Relaxed structures: Pnma IrGe(001) on Fm-3m CaS(100)

5 cells of IrGe(001) on 6 of CaS(100), with [120] along [01-3]; the film is strained by +1.2% and −3.0% in the plane and +0.9% along its normal. The learned potential PET-MAD placed the film on the substrate, for up to three pairs of terminations. DFT then relaxed up to 6 Å on each side of the interface, with the rest of the substrate held and the rest of the film rigid, and the same atoms of each slab alone.

The interface (42 Ca, 40 Ge, 40 Ir and 42 S atoms), relaxed in r2SCAN+rVV10:
164
Lattice="4.0193 8.0386 0 -8.0386 8.0386 0 0 0 44.8" pbc="T T F"
S -2.006 2.008 7.082
S -6.026 6.027 7.082
S -2.006 6.027 7.082
S 2.013 6.027 7.082
S -6.026 10.046 7.082
S -2.006 10.046 7.082
Ca -4.016 4.017 7.163
Ca 0.003 4.017 7.163
Ca -8.035 8.036 7.163
Ca -4.016 8.036 7.163
Ca 0.003 8.036 7.163
Ca -4.016 12.055 7.163
Ca -2.007 2.009 9.922
Ca -6.027 6.028 9.922
Ca -2.007 6.028 9.922
Ca 2.012 6.028 9.922
Ca -6.027 10.047 9.922
Ca -2.007 10.047 9.922
S 0 -0.001 9.957
S -4.019 4.019 9.957
S 0 4.019 9.957
S -4.019 8.038 9.957
S 0 8.038 9.957
S -4.019 12.057 9.957
Ca 0 0 12.78
S -2.01 2.01 12.78
Ca -4.019 4.019 12.78
Ca 0 4.019 12.78
S -6.029 6.029 12.78
S -2.01 6.029 12.78
S 2.01 6.029 12.78
Ca -4.019 8.039 12.78
Ca 0 8.039 12.78
S -6.029 10.048 12.78
S -2.01 10.048 12.78
Ca -4.019 12.058 12.78
S 0 0 15.622
Ca -2.01 2.01 15.622
S -4.019 4.019 15.622
S 0 4.019 15.622
Ca -6.029 6.029 15.622
Ca -2.01 6.029 15.622
Ca 2.01 6.029 15.622
S -4.019 8.039 15.622
S 0 8.039 15.622
Ca -6.029 10.048 15.622
Ca -2.01 10.048 15.622
S -4.019 12.058 15.622
Ca 0 0 18.464
S -2.01 2.01 18.464
Ca -4.019 4.019 18.464
Ca 0 4.019 18.464
S -6.029 6.029 18.464
S -2.01 6.029 18.464
S 2.01 6.029 18.464
Ca -4.019 8.039 18.464
Ca 0 8.039 18.464
S -6.029 10.048 18.464
S -2.01 10.048 18.464
Ca -4.019 12.058 18.464
S -0.005 4.019 21.248
S -4.011 4.08 21.334
Ca -1.957 6.049 21.333
Ca 2.004 6.03 21.252
S -3.989 8.021 21.276
S 3.986 8.055 21.297
Ca -6.017 10.05 21.27
Ca -1.956 10.068 21.275
Ca 1.976 10.064 21.276
S -4.013 12.039 21.326
Ca -2.065 14.062 21.289
S 0.016 8.048 21.353
Ca 0.037 3.957 24.009
S 1.99 5.989 24.034
Ca -4.013 8.074 23.995
S -6.02 10.002 24.027
Ca -0.028 0.113 24.135
S -2.014 2.116 24.111
S -1.878 10.07 24.088
S -2.159 14.095 24.111
Ca -4.03 4.184 24.216
S -1.932 6.038 24.318
Ca -4.076 11.977 24.334
Ca 0.064 7.96 24.584
Ge -1.774 3.037 26.444
Ge 1.35 5.364 26.377
Ge -1.171 10.121 26.463
Ge -3.218 14.369 26.528
Ir -1.072 5.437 26.734
Ge -4.138 8.034 26.875
Ir 2.598 7.26 27.215
Ir -6.599 8.669 27.232
Ir -3.452 10.333 27.248
Ir -3.982 4.039 27.257
Ir 0.493 3.241 27.377
Ir -4.644 12.65 27.49
Ir -1.843 8.051 27.581
Ir 0.914 9.431 27.605
Ir -5.28 6.263 27.873
Ge -0.674 1.222 28.321
Ge 0.303 7.178 28.343
Ge -2.82 5.872 28.431
Ge -2.216 12.072 28.437
Ge -5.513 10.5 28.494
Ge -0.418 4.571 29.29
Ge 2.838 6.185 29.434
Ge -6.138 7.87 29.54
Ge -2.8 9.399 29.492
Ge 0.391 11.015 29.494
Ir -1.304 2.377 30.305
Ir 1.901 3.978 30.275
Ir -3.728 7.191 30.281
Ir -0.469 8.769 30.268
Ir -2.903 13.604 30.273
Ir -2.47 4.793 30.74
Ir 0.674 6.356 30.677
Ir 3.852 7.969 30.794
Ir -4.921 9.613 30.785
Ir -1.712 11.204 30.767
Ge 0.762 2.237 31.602
Ge -4.865 5.453 31.602
Ge -1.649 7.06 31.602
Ge 1.566 8.668 31.602
Ge -4.061 11.884 31.602
Ge -1.77 3.269 32.598
Ge 1.445 4.877 32.598
Ge -4.182 8.092 32.598
Ge -0.966 9.7 32.598
Ge -3.378 14.523 32.598
Ir -0.906 5.566 33.432
Ir 2.31 7.174 33.432
Ir -6.533 8.781 33.432
Ir -3.317 10.389 33.432
Ir -0.102 11.997 33.432
Ir 0.299 3.151 33.941
Ir -5.328 6.366 33.941
Ir -2.113 7.974 33.941
Ir 1.103 9.582 33.941
Ir -4.524 12.797 33.941
Ge -0.577 0.882 34.766
Ge -2.988 5.705 34.766
Ge 0.227 7.313 34.766
Ge -5.4 10.528 34.766
Ge -2.185 12.136 34.766
Ge -0.441 4.629 35.755
Ge 2.775 6.236 35.755
Ge -6.068 7.844 35.755
Ge -2.852 9.452 35.755
Ge 0.363 11.059 35.755
Ir -1.329 2.389 36.588
Ir 1.887 3.996 36.588
Ir -3.741 7.212 36.588
Ir -0.525 8.819 36.588
Ir -2.937 13.643 36.588
Ir -2.523 4.769 37.03
Ir 0.692 6.376 37.03
Ir 3.908 7.984 37.03
Ir -4.935 9.592 37.03
Ir -1.72 11.2 37.03
Ge 0.782 2.185 37.747
Ge -4.845 5.401 37.747
Ge -1.63 7.008 37.747
Ge 1.586 8.616 37.747
Ge -4.041 11.831 37.747

The strained slab of Pnma IrGe(001) alone (40 Ge and 40 Ir atoms), relaxed in r2SCAN+rVV10:
80
Lattice="4.0193 8.0386 0 -8.0386 8.0386 0 0 0 25.6" pbc="T T F"
Ge 1.362 5.129 7.135
Ge -1.082 9.982 7.174
Ge -3.431 14.558 7.344
Ge -4.112 8.065 7.362
Ge -1.704 3.17 7.46
Ir -0.951 5.491 7.995
Ir 2.354 7.215 7.995
Ir -6.473 8.74 8.002
Ir -3.387 10.351 7.991
Ir 0.014 12.033 8.003
Ir 0.545 3.196 8.353
Ir -5.317 6.286 8.432
Ir -1.904 8.016 8.383
Ir 0.962 9.451 8.406
Ir -4.628 12.688 8.399
Ge -0.574 1.007 9.183
Ge -2.195 12.116 9.196
Ge -2.977 5.817 9.261
Ge 0.259 7.231 9.275
Ge -5.381 10.487 9.339
Ge -0.417 4.587 10.243
Ge 2.802 6.232 10.238
Ge -2.819 9.418 10.243
Ge 0.377 11.058 10.248
Ge -6.065 7.82 10.267
Ir -1.303 2.356 11.066
Ir 1.91 3.976 11.095
Ir -3.721 7.189 11.087
Ir -0.483 8.795 11.076
Ir -2.906 13.604 11.052
Ir -1.722 11.209 11.545
Ir -2.507 4.775 11.58
Ir 0.696 6.385 11.567
Ir 3.909 7.99 11.569
Ir -4.922 9.6 11.599
Ge 0.763 2.244 12.411
Ge -4.864 5.46 12.411
Ge -1.649 7.067 12.411
Ge 1.567 8.675 12.411
Ge -4.06 11.89 12.411
Ge -1.77 3.276 13.406
Ge 1.446 4.883 13.406
Ge -4.181 8.099 13.406
Ge -0.966 9.707 13.406
Ge -3.377 14.53 13.406
Ir -0.905 5.573 14.24
Ir 2.31 7.18 14.24
Ir -6.532 8.788 14.24
Ir -3.317 10.396 14.24
Ir -0.101 12.004 14.24
Ir 0.299 3.158 14.75
Ir -5.328 6.373 14.75
Ir -2.112 7.981 14.75
Ir 1.103 9.588 14.75
Ir -4.524 12.804 14.75
Ge -0.576 0.889 15.575
Ge -2.988 5.712 15.575
Ge 0.228 7.32 15.575
Ge -5.399 10.535 15.575
Ge -2.184 12.143 15.575
Ge -0.44 4.635 16.563
Ge 2.775 6.243 16.563
Ge -6.067 7.851 16.563
Ge -2.852 9.459 16.563
Ge 0.364 11.066 16.563
Ir -1.328 2.395 17.396
Ir 1.887 4.003 17.396
Ir -3.74 7.218 17.396
Ir -0.524 8.826 17.396
Ir -2.936 13.649 17.396
Ir -2.523 4.775 17.838
Ir 0.693 6.383 17.838
Ir 3.908 7.991 17.838
Ir -4.934 9.599 17.838
Ir -1.719 11.206 17.838
Ge 0.783 2.192 18.555
Ge -4.844 5.407 18.555
Ge -1.629 7.015 18.555
Ge 1.587 8.623 18.555
Ge -4.04 11.838 18.555
